Relaxed structures from a DFT study of the reaction O-H* + SiMe3(NMe2) → O-SiMe3* + HNMe2 (first ligand exchange) on hydroxylated β-Ga2O3(010), with 5.8 terminal OH and 5.8 bridging OH per nm²

They can include metastable forms and reference structures, such as a clean host or a free molecule. Learned potentials proposed many of the starting structures, and made any amorphous part.

A slab (C3Ga48H40O88Si), relaxed in r2SCAN+rVV10 with the first 64 atoms held:
180
Lattice="11.595 0 0 -2.9132 11.8541 0 0 0 30" pbc="T T F"
H 0.086 2.013 6
H 5.876 2.017 6.003
H 3.481 5.823 6.08
H 9.279 5.826 6.08
H 0.776 6.104 6.14
H 6.575 6.106 6.142
H 3.143 9.469 6.338
H 8.938 9.467 6.337
O 2.661 6.245 6.365
O 8.458 6.245 6.366
O -0.102 5.953 6.536
O 5.697 5.956 6.537
O 2.764 10.25 6.752
O 8.56 10.249 6.75
O -0.211 1.915 6.909
O 5.583 1.913 6.912
H -0.789 7.461 7.335
H 5.008 7.463 7.335
H 4.661 0.448 7.402
H 10.461 0.448 7.402
H -1.98 11.414 7.382
H 3.818 11.414 7.382
H 4.384 3.201 7.571
H 10.173 3.206 7.567
Ga 0.117 4.928 8.009
Ga 5.914 4.929 8.009
Ga 2.827 6.977 7.999
Ga 8.624 6.977 8
O 1.466 0.061 8.066
O 7.263 0.061 8.067
O -1.32 7.886 8.054
O 4.477 7.888 8.054
O 1.3 11.826 8.139
O 7.098 11.827 8.137
O 1.547 3.789 8.156
O 7.344 3.789 8.156
O 4.306 3.982 8.152
O 10.102 3.982 8.155
O 1.374 8.075 8.207
O 7.172 8.075 8.207
Ga 1.709 9.922 8.244
Ga 7.506 9.922 8.243
Ga 1.116 1.959 8.26
Ga 6.912 1.959 8.261
Ga 2.921 4.041 9.534
Ga 8.717 4.042 9.535
Ga 4.236 1.048 9.645
Ga 10.034 1.049 9.644
O 2.686 2.036 9.598
O 8.483 2.036 9.598
O 0.06 5.902 9.586
O 5.857 5.903 9.587
O 2.857 5.961 9.554
O 8.654 5.961 9.555
Ga -0.029 7.827 9.558
Ga 5.768 7.827 9.558
O 0.17 9.835 9.603
O 5.967 9.835 9.604
Ga -1.381 10.825 9.586
Ga 4.416 10.825 9.586
O 2.834 9.941 9.747
O 8.632 9.941 9.747
O 0.026 1.931 9.768
O 5.823 1.93 9.769
O 9.947 3.98 11.048
O -1.292 7.883 11.038
O 4.507 7.875 11.043
O 1.543 3.848 11.136
O 7.338 3.852 11.132
O 4.151 3.983 11.053
Ga -0.034 4.838 11.07
Ga 5.761 4.848 11.083
Ga 2.898 7 11.072
Ga 8.697 7.006 11.068
O 1.33 8.012 11.138
O 7.127 8.012 11.14
O 4.276 0.046 11.186
O 10.073 0.049 11.187
Ga 1.328 1.872 11.222
Ga 7.126 1.874 11.215
Ga 1.546 9.99 11.209
Ga 7.347 9.991 11.214
O -1.403 11.816 11.156
O 4.393 11.818 11.152
O 8.572 2.061 12.65
Ga 2.992 4.042 12.576
Ga 8.778 4.052 12.562
O 0.046 5.899 12.574
O 5.843 5.894 12.599
O 2.815 5.959 12.59
O 8.613 5.968 12.587
Ga -0.128 7.818 12.564
Ga 5.673 7.811 12.572
O 0.089 9.806 12.644
O 5.893 9.798 12.644
Ga 4.35 1.063 12.725
Ga 10.154 1.068 12.728
O 0.176 1.924 12.749
O 5.961 1.933 12.743
O 2.776 2.06 12.658
O 2.705 9.937 12.74
O 8.504 9.94 12.748
Ga -1.482 10.817 12.713
Ga 4.321 10.801 12.694
O 4.286 3.991 14.025
O 10.081 3.998 14.003
O -1.418 7.858 14.013
O 4.38 7.864 14.015
Ga 0.075 4.882 14.091
Ga 5.868 4.885 14.134
Ga 2.798 6.973 14.123
Ga 8.592 6.973 14.124
O 4.278 0.035 14.249
O 10.074 0.035 14.249
Ga 7.217 1.9 14.224
O 1.632 3.902 14.183
O 7.435 3.912 14.164
O 7.03 7.949 14.172
O 1.236 7.951 14.152
Ga 1.436 9.958 14.221
Ga 7.236 9.96 14.235
O 4.38 11.825 14.23
Ga 1.427 1.901 14.264
O -1.432 11.832 14.266
Ga 8.99 3.998 15.518
Ga 5.477 7.847 15.543
Ga -0.302 7.851 15.524
O 2.821 2.16 15.628
O 8.579 2.154 15.621
Ga 3.199 4.014 15.557
O 0.081 5.947 15.61
O 2.823 5.915 15.644
O 8.641 5.899 15.648
O 0.047 9.699 15.583
O 5.828 9.705 15.596
O 0.033 1.974 15.667
O 5.897 1.966 15.725
O 5.869 5.944 15.656
O 2.737 9.892 15.742
O 8.538 9.891 15.735
Ga 4.252 1.037 15.807
Ga 10.015 1.031 15.809
Ga -1.405 10.798 15.805
Ga 4.383 10.81 15.777
H -0.031 2.764 16.232
H -0.387 5.47 16.332
H 9.149 6.402 16.345
H 6.462 1.628 16.449
H 5.372 5.469 16.376
H 3.329 6.402 16.355
H 2.188 10.314 16.444
H 8.001 10.31 16.453
O 10.218 4.058 16.933
O 4.26 4.299 17.041
O -1.358 7.541 17.018
O 4.393 7.565 17.013
O 7.305 11.797 17.24
O 4.437 0.008 17.289
H 3.947 8.346 17.349
O 4.398 11.814 17.292
H -1.724 8.33 17.429
O -1.222 11.518 17.442
H 4.596 3.513 17.477
H 0.889 0.115 17.731
H 0.636 11.714 17.666
H 3.545 11.736 17.745
H 6.459 11.693 17.699
H 7.475 4.717 18.237
H 8.412 6.186 18.516
Si 9.891 4.174 18.56
H 8.799 1.964 18.833
C 8.309 5.14 18.809
H -0.142 6.045 18.929
H 10.529 1.836 19.144
H 0.683 4.493 19.146
C 9.655 2.474 19.285
C -0.248 5.036 19.335
H 8.013 5.118 19.861
H 9.466 2.546 20.36
H -0.363 5.12 20.419

A slab (C3Ga48H40O88Si), relaxed in r2SCAN+rVV10 with the first 64 atoms held:
180
Lattice="11.595 0 0 -2.9132 11.8541 0 0 0 30" pbc="T T F"
H 0.086 2.013 6
H 5.876 2.017 6.003
H 3.481 5.823 6.08
H 9.279 5.826 6.08
H 0.776 6.104 6.14
H 6.575 6.106 6.142
H 3.143 9.469 6.338
H 8.938 9.467 6.337
O 2.661 6.245 6.366
O 8.458 6.245 6.366
O -0.102 5.953 6.536
O 5.697 5.956 6.538
O 8.56 10.249 6.75
O 2.764 10.25 6.752
O -0.211 1.915 6.909
O 5.583 1.913 6.912
H -0.789 7.461 7.334
H 5.008 7.463 7.335
H 4.661 0.448 7.402
H 10.461 0.448 7.402
H -1.98 11.414 7.382
H 3.818 11.414 7.382
H 4.384 3.201 7.571
H 10.173 3.206 7.567
Ga 0.117 4.928 8.009
Ga 5.914 4.929 8.009
Ga 2.827 6.977 7.999
Ga 8.624 6.977 8
O 1.466 0.061 8.066
O 7.262 0.062 8.067
O -1.32 7.886 8.054
O 4.476 7.888 8.054
O 1.3 11.826 8.138
O 7.098 11.827 8.137
O 1.547 3.789 8.156
O 7.344 3.789 8.156
O 4.306 3.982 8.152
O 10.102 3.982 8.155
O 1.374 8.075 8.206
O 7.172 8.075 8.206
Ga 1.709 9.922 8.244
Ga 7.506 9.922 8.244
Ga 1.116 1.959 8.26
Ga 6.912 1.959 8.261
Ga 2.921 4.041 9.534
Ga 8.717 4.042 9.535
Ga 4.236 1.048 9.644
Ga 10.034 1.049 9.644
O 2.686 2.036 9.598
O 8.483 2.036 9.598
O 0.06 5.902 9.586
O 5.857 5.903 9.587
O 2.857 5.961 9.554
O 8.654 5.961 9.554
Ga -0.03 7.827 9.558
Ga 5.768 7.827 9.558
O 0.17 9.834 9.603
O 5.967 9.835 9.604
Ga -1.381 10.825 9.586
Ga 4.416 10.825 9.586
O 2.834 9.941 9.747
O 8.632 9.941 9.747
O 0.026 1.931 9.768
O 5.823 1.93 9.769
O 4.151 3.98 11.048
O -1.29 7.875 11.042
O 4.505 7.885 11.039
O 1.542 3.85 11.13
O 7.34 3.85 11.135
O 9.948 3.984 11.054
Ga -0.035 4.847 11.081
Ga 5.764 4.839 11.071
Ga 2.9 7.005 11.07
Ga 8.694 7.002 11.07
O 1.33 8.009 11.142
O 7.127 8.014 11.137
O 4.275 0.047 11.188
O 10.074 0.048 11.185
Ga 1.329 1.873 11.214
Ga 7.128 1.872 11.22
Ga 1.548 9.99 11.215
Ga 7.344 9.991 11.209
O -1.403 11.816 11.153
O 4.394 11.815 11.156
Ga 8.787 4.046 12.574
Ga 2.983 4.051 12.56
O 0.047 5.89 12.598
O 5.843 5.903 12.573
O 2.817 5.967 12.59
O 8.612 5.963 12.59
Ga -0.124 7.808 12.569
Ga 5.669 7.821 12.566
O 0.097 9.794 12.645
O 5.885 9.808 12.645
Ga 4.359 1.064 12.73
Ga 10.148 1.065 12.726
O 0.166 1.935 12.74
O 5.974 1.923 12.745
O 2.778 2.059 12.652
O 8.574 2.062 12.651
O 8.502 9.938 12.741
Ga -1.476 10.798 12.696
Ga 4.314 10.815 12.712
O 2.703 9.94 12.751
O 4.29 4.004 14.003
O 10.077 3.995 14.029
O -1.411 7.864 14.015
O 4.374 7.854 14.017
Ga 0.072 4.868 14.125
Ga 5.877 4.892 14.092
Ga 2.795 6.959 14.137
Ga 8.593 6.987 14.118
O 7.028 7.958 14.147
Ga 1.428 1.892 14.219
O 1.647 3.913 14.154
O 7.429 3.907 14.18
O 1.238 7.942 14.183
Ga 1.44 9.964 14.239
Ga 7.231 9.966 14.224
O -1.415 11.822 14.233
O 4.273 0.04 14.256
O 10.079 0.043 14.253
Ga 7.222 1.895 14.257
O 4.367 11.827 14.261
Ga 3.2 3.998 15.512
Ga 8.983 4.015 15.548
Ga -0.304 7.847 15.534
Ga 5.488 7.855 15.528
O 2.775 2.162 15.633
O 8.61 2.157 15.603
O 0.066 5.927 15.649
O 8.618 5.929 15.639
O 5.885 5.957 15.61
O 0.037 9.706 15.592
O 5.839 9.7 15.589
O 0.084 1.998 15.669
O 5.837 1.959 15.656
O 2.84 5.889 15.675
O 2.738 9.907 15.749
O 8.537 9.887 15.731
Ga 4.217 1.036 15.819
Ga 10.052 1.06 15.81
Ga -1.413 10.807 15.783
Ga 4.395 10.811 15.811
H 5.798 2.728 16.253
H 5.429 5.471 16.338
H 9.136 6.407 16.342
H -0.43 5.471 16.37
H 3.371 6.399 16.358
H 7.994 10.307 16.44
H 0.612 1.881 16.475
H 2.201 10.318 16.467
O 4.516 4.041 16.869
O 10.036 4.185 17.049
O 4.42 7.525 17.013
O -1.358 7.557 17.023
O 4.406 0 17.286
O 10.25 0.002 17.269
O -1.351 11.717 17.344
H -1.747 8.345 17.411
H 4.026 8.303 17.417
O 4.573 11.544 17.444
H 6.668 0.105 17.744
H 0.625 11.718 17.699
H 6.457 11.711 17.664
H -2.231 11.759 17.745
H 4.217 4.032 17.782
H 7.882 2.206 18.189
H 7.184 3.834 18.21
Si 9.626 3.938 18.627
C 7.915 3.175 18.694
H 10.876 1.815 18.908
H 8.829 6.225 19.158
H 0.305 3.213 19.27
C 10.895 2.798 19.384
C 9.601 5.558 19.55
H -1.041 6.085 19.465
H 7.582 3.035 19.725
H 10.72 2.653 20.452
H 9.395 5.394 20.611

A slab (C5Ga48H47NO88Si), relaxed in r2SCAN+rVV10 with the first 64 atoms held:
190
Lattice="11.595 0 0 -2.9132 11.8541 0 0 0 30" pbc="T T F"
H 0.086 2.013 6
H 5.876 2.017 6.003
H 3.481 5.823 6.08
H 9.279 5.826 6.08
H 0.776 6.104 6.14
H 6.575 6.106 6.142
H 3.143 9.469 6.338
H 8.938 9.467 6.337
O 2.661 6.245 6.365
O 8.458 6.245 6.366
O -0.102 5.953 6.536
O 5.697 5.956 6.537
O 2.764 10.25 6.752
O 8.56 10.249 6.75
O -0.211 1.915 6.909
O 5.583 1.913 6.912
H -0.789 7.461 7.335
H 5.008 7.463 7.335
H 4.661 0.448 7.402
H 10.461 0.448 7.402
H -1.98 11.414 7.382
H 3.818 11.414 7.382
H 4.384 3.201 7.571
H 10.173 3.206 7.567
Ga 0.117 4.928 8.009
Ga 5.914 4.929 8.009
Ga 2.827 6.977 7.999
Ga 8.624 6.977 8
O 1.466 0.061 8.066
O 7.263 0.061 8.067
O -1.32 7.886 8.054
O 4.477 7.888 8.054
O 1.3 11.826 8.139
O 7.098 11.827 8.137
O 1.547 3.789 8.156
O 7.344 3.789 8.156
O 4.306 3.982 8.152
O 10.102 3.982 8.155
O 1.374 8.075 8.207
O 7.172 8.075 8.207
Ga 1.709 9.922 8.244
Ga 7.506 9.922 8.243
Ga 1.116 1.959 8.26
Ga 6.912 1.959 8.261
Ga 2.921 4.041 9.534
Ga 8.717 4.042 9.535
Ga 4.236 1.048 9.645
Ga 10.034 1.049 9.644
O 2.686 2.036 9.598
O 8.483 2.036 9.598
O 0.06 5.902 9.586
O 5.857 5.903 9.587
O 2.857 5.961 9.554
O 8.654 5.961 9.555
Ga -0.029 7.827 9.558
Ga 5.768 7.827 9.558
O 0.17 9.835 9.603
O 5.967 9.835 9.604
Ga -1.381 10.825 9.586
Ga 4.416 10.825 9.586
O 2.834 9.941 9.747
O 8.632 9.941 9.747
O 0.026 1.931 9.768
O 5.823 1.93 9.769
O 4.15 3.978 11.048
O 9.947 3.977 11.042
O -1.294 7.885 11.038
O 4.504 7.878 11.041
O 1.541 3.845 11.134
O 7.338 3.846 11.133
Ga -0.036 4.834 11.064
Ga 5.761 4.838 11.069
Ga 2.896 7.001 11.074
Ga 8.695 7.005 11.073
O 1.331 8.017 11.138
O 7.127 8.014 11.14
O 4.276 0.049 11.19
O 10.073 0.047 11.188
Ga 1.33 1.867 11.222
Ga 7.126 1.867 11.222
Ga 1.551 9.994 11.213
Ga 7.347 9.992 11.213
O -1.401 11.813 11.157
O 4.397 11.813 11.158
Ga 2.986 4.038 12.564
Ga 8.781 4.042 12.556
O 0.052 5.909 12.556
O 5.846 5.9 12.572
O 2.815 5.956 12.593
O 8.611 5.961 12.59
Ga -0.127 7.823 12.563
Ga 5.669 7.816 12.565
O 0.091 9.803 12.649
Ga 4.354 1.064 12.736
Ga 10.151 1.061 12.734
O 0.174 1.915 12.744
O 5.972 1.922 12.747
O 2.777 2.058 12.662
O 8.574 2.056 12.659
O 5.888 9.797 12.651
O 2.709 9.944 12.747
O 8.504 9.941 12.748
Ga -1.479 10.815 12.715
Ga 4.322 10.815 12.716
O 4.293 4.007 14.007
O 10.097 4.007 13.971
O -1.418 7.85 14.019
O 4.383 7.841 14.022
Ga 0.086 4.9 14.073
Ga 5.884 4.886 14.089
Ga 2.797 6.955 14.137
Ga 8.599 6.951 14.139
O 1.637 3.909 14.171
O 7.442 3.908 14.169
O 1.248 7.949 14.154
O 7.043 7.939 14.167
Ga 1.445 9.957 14.232
Ga 7.24 9.952 14.233
O 4.267 0.032 14.258
O 10.059 0.024 14.254
Ga 1.401 1.895 14.268
Ga 7.216 1.899 14.261
O -1.437 11.825 14.27
O 4.363 11.828 14.269
Ga 3.205 3.993 15.518
Ga 9.042 3.991 15.509
Ga -0.298 7.843 15.528
Ga 5.5 7.842 15.531
O 5.824 1.971 15.647
O 2.782 2.163 15.639
O 8.592 2.166 15.639
O 5.906 5.944 15.616
O 0.114 5.965 15.588
O 0.046 9.688 15.586
O 5.839 9.69 15.59
O 0.029 1.963 15.658
O 2.856 5.889 15.679
O 8.661 5.881 15.68
O 2.741 9.887 15.745
O 8.537 9.885 15.747
Ga 4.214 1.028 15.822
Ga 10.019 1.018 15.819
Ga -1.402 10.79 15.807
Ga 4.393 10.797 15.81
H -0.147 2.817 16.13
H 5.78 2.74 16.242
H -0.362 5.417 16.278
H 5.442 5.458 16.338
H 3.391 6.396 16.36
H 9.198 6.385 16.359
H 2.207 10.306 16.462
H 8.005 10.304 16.465
O 10.446 4.052 16.746
O 4.517 4.045 16.886
O -1.351 7.528 17.033
O 4.445 7.516 17.028
O 4.436 0.002 17.292
O 7.308 11.848 17.296
H -1.785 8.316 17.374
H 4.037 8.301 17.406
O 4.547 11.528 17.447
O -1.234 11.497 17.452
H 0.876 0.103 17.725
H 6.628 0.077 17.726
H 10.337 3.987 17.747
H 0.643 11.691 17.678
H 6.423 11.686 17.671
H 4.193 4.069 17.79
H 1.171 5.441 17.926
H 1.129 2.376 18.158
C 1.151 5.552 19.014
H 8.668 2.639 19.144
C 1.271 2.521 19.233
H 8.511 5.016 19.153
H 0.622 6.482 19.232
H 10.213 1.832 19.385
H 2.35 2.604 19.403
N 10.3 3.94 19.402
H 2.185 5.682 19.351
H 9.943 6.017 19.394
H 0.945 1.611 19.741
C 9.611 2.684 19.701
C 9.454 5.094 19.708
Si 0.412 4.056 19.85
H 9.374 2.578 20.769
H 9.206 5.161 20.776
C 0.584 4.208 21.706
H 1.635 4.26 21.999
H 0.095 5.11 22.081
H 0.144 3.35 22.221

A slab (C5Ga48H47NO88Si), relaxed in r2SCAN+rVV10 with the first 64 atoms held:
190
Lattice="11.595 0 0 -2.9132 11.8541 0 0 0 30" pbc="T T F"
H 0.086 2.013 6
H 5.876 2.017 6.003
H 3.481 5.823 6.08
H 9.279 5.826 6.08
H 0.776 6.104 6.14
H 6.575 6.106 6.142
H 3.143 9.469 6.338
H 8.938 9.467 6.337
O 2.661 6.245 6.365
O 8.458 6.245 6.366
O -0.102 5.953 6.536
O 5.697 5.956 6.537
O 2.764 10.25 6.752
O 8.56 10.249 6.75
O -0.211 1.915 6.909
O 5.583 1.913 6.912
H -0.789 7.461 7.335
H 5.008 7.463 7.335
H 4.661 0.448 7.402
H 10.461 0.448 7.402
H -1.98 11.414 7.382
H 3.818 11.414 7.382
H 4.384 3.201 7.571
H 10.173 3.206 7.567
Ga 0.117 4.928 8.009
Ga 5.914 4.929 8.009
Ga 2.827 6.977 7.999
Ga 8.624 6.977 8
O 1.466 0.061 8.066
O 7.263 0.061 8.067
O -1.32 7.886 8.054
O 4.477 7.888 8.054
O 1.3 11.826 8.139
O 7.098 11.827 8.137
O 1.547 3.789 8.156
O 7.344 3.789 8.156
O 4.306 3.982 8.152
O 10.102 3.982 8.155
O 1.374 8.075 8.207
O 7.172 8.075 8.207
Ga 1.709 9.922 8.244
Ga 7.506 9.922 8.243
Ga 1.116 1.959 8.26
Ga 6.912 1.959 8.261
Ga 2.921 4.041 9.534
Ga 8.717 4.042 9.535
Ga 4.236 1.048 9.645
Ga 10.034 1.049 9.644
O 2.686 2.036 9.598
O 8.483 2.036 9.598
O 0.06 5.902 9.586
O 5.857 5.903 9.587
O 2.857 5.961 9.554
O 8.654 5.961 9.555
Ga -0.029 7.827 9.558
Ga 5.768 7.827 9.558
O 0.17 9.835 9.603
O 5.967 9.835 9.604
Ga -1.381 10.825 9.586
Ga 4.416 10.825 9.586
O 2.834 9.941 9.747
O 8.632 9.941 9.747
O 0.026 1.931 9.768
O 5.823 1.93 9.769
O 4.15 3.979 11.048
O 9.947 3.977 11.043
O -1.294 7.883 11.038
O 4.503 7.878 11.04
O 1.541 3.846 11.134
O 7.338 3.846 11.134
Ga -0.036 4.836 11.067
Ga 5.762 4.839 11.069
Ga 2.896 7 11.074
Ga 8.695 7.005 11.072
O 1.331 8.016 11.139
O 7.127 8.015 11.139
O 4.276 0.048 11.189
O 10.073 0.047 11.187
Ga 1.33 1.868 11.222
Ga 7.126 1.867 11.222
Ga 1.551 9.993 11.213
Ga 7.347 9.992 11.212
O -1.401 11.813 11.158
O 4.396 11.813 11.158
Ga 2.985 4.039 12.564
Ga 8.782 4.042 12.558
O 0.052 5.907 12.561
O 5.846 5.901 12.572
O 2.815 5.957 12.594
O 8.61 5.96 12.588
Ga -0.127 7.822 12.562
Ga 5.669 7.818 12.564
O 0.091 9.801 12.65
O 5.888 9.798 12.649
Ga 4.353 1.064 12.734
Ga 10.152 1.062 12.732
O 0.174 1.918 12.745
O 5.971 1.92 12.747
O 2.776 2.059 12.661
O 8.574 2.057 12.66
O 2.709 9.942 12.747
O 8.506 9.94 12.746
Ga -1.478 10.815 12.715
Ga 4.321 10.815 12.715
O 4.292 4.007 14.005
O 10.094 4.011 13.98
O -1.418 7.847 14.016
O 4.382 7.845 14.021
Ga 0.085 4.902 14.083
Ga 5.882 4.889 14.089
Ga 2.799 6.954 14.139
Ga 8.596 6.953 14.135
O 1.636 3.91 14.174
O 7.438 3.906 14.171
O 1.248 7.947 14.159
O 7.043 7.943 14.163
Ga 1.446 9.954 14.232
Ga 7.243 9.953 14.231
O 4.265 0.027 14.254
O 10.062 0.025 14.251
Ga 1.402 1.898 14.269
Ga 7.213 1.898 14.262
O -1.437 11.827 14.269
O 4.364 11.828 14.268
Ga 3.207 3.99 15.521
Ga 9.031 3.992 15.512
Ga -0.302 7.844 15.525
Ga 5.499 7.846 15.529
O 2.787 2.16 15.633
O 8.592 2.164 15.64
O 0.114 5.964 15.605
O 5.906 5.951 15.612
O 0.044 9.689 15.59
O 5.84 9.692 15.587
O 0.028 1.968 15.662
O 5.828 1.96 15.652
O 2.862 5.887 15.681
O 8.651 5.884 15.674
O 2.742 9.891 15.747
O 8.541 9.882 15.745
Ga 4.215 1.022 15.816
Ga 10.02 1.02 15.814
Ga -1.401 10.796 15.809
Ga 4.395 10.798 15.809
H -0.125 2.809 16.157
H 5.744 2.755 16.213
H -0.374 5.42 16.289
H 5.454 5.463 16.34
H 3.397 6.393 16.361
H 9.188 6.389 16.353
H 2.207 10.308 16.464
H 8.005 10.311 16.456
O 10.417 4.066 16.768
O 4.551 4.035 16.859
O -1.375 7.537 17.021
O 4.445 7.522 17.028
H -1.83 8.324 17.337
O 7.318 11.824 17.273
O 1.514 11.853 17.29
H 4.035 8.308 17.401
O -1.261 11.535 17.445
O 4.559 11.529 17.446
H 0.814 0.082 17.706
H 6.651 0.101 17.723
H 1.362 4.573 17.736
H 0.637 11.697 17.682
H 6.438 11.66 17.657
H 4.23 3.954 17.76
H 10.288 4.035 17.763
H 1.502 2.944 18.434
C 1.509 4.012 18.665
H 9.234 2.135 18.958
H -0.255 6.793 19.028
H 2.496 4.268 19.063
H 10.953 1.932 19.268
H 8.196 4.274 19.257
N 10.253 3.914 19.448
C 10.062 2.471 19.592
H 9.166 5.709 19.605
C 9.05 4.65 19.83
Si 0.234 4.54 19.935
C 0.144 6.396 19.967
H 1.148 6.808 20.102
H 9.838 2.182 20.628
H -0.475 6.77 20.785
H 8.806 4.538 20.896
H 0.841 2.769 21.58
C 0.716 3.854 21.606
H 1.663 4.285 21.942
H -0.036 4.084 22.365

A slab (C5Ga48H47NO88Si), relaxed in r2SCAN+rVV10 with the first 64 atoms held:
190
Lattice="11.595 0 0 -2.9132 11.8541 0 0 0 30" pbc="T T F"
H 0.086 2.013 6
H 5.876 2.017 6.003
H 3.481 5.823 6.08
H 9.279 5.826 6.08
H 0.776 6.104 6.14
H 6.575 6.106 6.142
H 3.143 9.469 6.338
H 8.938 9.467 6.337
O 2.661 6.245 6.366
O 8.458 6.245 6.366
O -0.102 5.953 6.536
O 5.697 5.956 6.538
O 8.56 10.249 6.75
O 2.764 10.25 6.752
O -0.211 1.915 6.909
O 5.583 1.913 6.912
H -0.789 7.461 7.334
H 5.008 7.463 7.335
H 4.661 0.448 7.402
H 10.461 0.448 7.402
H -1.98 11.414 7.382
H 3.818 11.414 7.382
H 4.384 3.201 7.571
H 10.173 3.206 7.567
Ga 0.117 4.928 8.009
Ga 5.914 4.929 8.009
Ga 2.827 6.977 7.999
Ga 8.624 6.977 8
O 1.466 0.061 8.066
O 7.262 0.062 8.067
O -1.32 7.886 8.054
O 4.476 7.888 8.054
O 1.3 11.826 8.138
O 7.098 11.827 8.137
O 1.547 3.789 8.156
O 7.344 3.789 8.156
O 4.306 3.982 8.152
O 10.102 3.982 8.155
O 1.374 8.075 8.206
O 7.172 8.075 8.206
Ga 1.709 9.922 8.244
Ga 7.506 9.922 8.244
Ga 1.116 1.959 8.26
Ga 6.912 1.959 8.261
Ga 2.921 4.041 9.534
Ga 8.717 4.042 9.535
Ga 4.236 1.048 9.644
Ga 10.034 1.049 9.644
O 2.686 2.036 9.598
O 8.483 2.036 9.598
O 0.06 5.902 9.586
O 5.857 5.903 9.587
O 2.857 5.961 9.554
O 8.654 5.961 9.554
Ga -0.03 7.827 9.558
Ga 5.768 7.827 9.558
O 0.17 9.834 9.603
O 5.967 9.835 9.604
Ga -1.381 10.825 9.586
Ga 4.416 10.825 9.586
O 2.834 9.941 9.747
O 8.632 9.941 9.747
O 0.026 1.931 9.768
O 5.823 1.93 9.769
O 4.15 3.979 11.048
O 9.948 3.977 11.043
O -1.294 7.884 11.038
O 4.504 7.879 11.041
O 1.541 3.846 11.134
O 7.338 3.846 11.133
Ga -0.036 4.837 11.068
Ga 5.762 4.839 11.069
Ga 2.896 7.002 11.074
Ga 8.695 7.005 11.07
O 1.331 8.016 11.139
O 7.127 8.016 11.14
O 4.276 0.049 11.189
O 10.073 0.047 11.188
Ga 1.33 1.868 11.222
Ga 7.126 1.866 11.22
Ga 1.55 9.994 11.213
Ga 7.348 9.993 11.214
O -1.401 11.813 11.158
O 4.396 11.812 11.158
Ga 2.985 4.04 12.563
Ga 8.782 4.041 12.556
O 0.051 5.907 12.564
O 5.847 5.902 12.571
O 2.816 5.959 12.593
O 8.612 5.959 12.584
Ga -0.126 7.822 12.563
Ga 5.669 7.819 12.566
Ga 4.352 1.064 12.735
Ga 10.151 1.061 12.734
O 0.174 1.917 12.746
O 5.97 1.92 12.745
O 2.776 2.06 12.661
O 8.574 2.055 12.657
O 0.09 9.803 12.65
O 5.887 9.799 12.651
O 2.706 9.941 12.748
O 8.504 9.942 12.75
Ga -1.479 10.817 12.717
Ga 4.319 10.813 12.714
O 4.293 4.008 14.003
O 10.098 4.003 13.977
O -1.417 7.849 14.015
O 4.384 7.843 14.024
Ga 0.084 4.902 14.086
Ga 5.885 4.886 14.087
Ga 2.797 6.958 14.137
Ga 8.597 6.956 14.127
O 1.637 3.912 14.172
O 7.442 3.907 14.166
O 1.243 7.945 14.161
O 7.043 7.943 14.165
Ga 1.439 9.957 14.233
Ga 7.241 9.955 14.236
O 4.264 0.032 14.257
O 10.061 0.027 14.255
Ga 1.401 1.899 14.27
Ga 7.213 1.897 14.256
O -1.438 11.829 14.271
O 4.361 11.825 14.267
Ga 3.207 3.996 15.514
Ga 9.038 3.99 15.508
Ga -0.306 7.842 15.53
Ga 5.503 7.842 15.532
O 5.823 1.969 15.644
O 2.783 2.166 15.635
O 8.583 2.161 15.632
O 5.906 5.943 15.613
O 0.104 5.954 15.613
O 0.038 9.689 15.589
O 5.839 9.689 15.588
O 0.023 1.971 15.661
O 2.856 5.892 15.678
O 8.661 5.886 15.66
O 2.735 9.885 15.741
Ga 4.211 1.028 15.821
Ga 10.015 1.022 15.819
O 8.535 9.893 15.755
Ga -1.404 10.8 15.814
Ga 4.388 10.79 15.805
H 5.782 2.734 16.245
H -0.111 2.79 16.191
H -0.368 5.425 16.315
H 5.445 5.459 16.338
H 9.2 6.394 16.338
H 3.392 6.397 16.358
H 2.204 10.302 16.461
H 8 10.318 16.468
O 10.377 4.05 16.813
O 4.517 4.048 16.883
O -1.384 7.53 17.018
O 4.453 7.515 17.031
O 4.435 0.001 17.289
H -1.846 8.315 17.328
O 7.297 11.851 17.295
H 4.061 8.301 17.424
O -1.242 11.537 17.446
O 4.549 11.497 17.452
H 0.858 0.127 17.714
H 6.652 0.088 17.73
H 0.644 11.698 17.682
H 6.409 11.676 17.659
H 10.054 4.043 17.762
H 4.192 4.061 17.786
H 7.517 5.69 17.816
H 7.571 2.411 17.962
H 6.113 2.719 18.913
C 7.317 5.678 18.89
C 7.2 2.61 18.973
H 6.231 5.742 19.013
H 7.738 6.591 19.316
H 9.805 1.936 19.445
H -0.233 2.754 19.37
N 9.704 4.044 19.434
H -0.094 5.131 19.395
H 10.052 6.123 19.467
H 7.4 1.717 19.569
Si 7.963 4.139 19.719
C 10.364 2.794 19.818
C -1.093 5.202 19.838
H 10.481 2.697 20.906
H -0.973 5.27 20.928
C 7.601 4.211 21.553
H 6.524 4.242 21.736
H 8.036 5.1 22.016
H 7.995 3.335 22.075
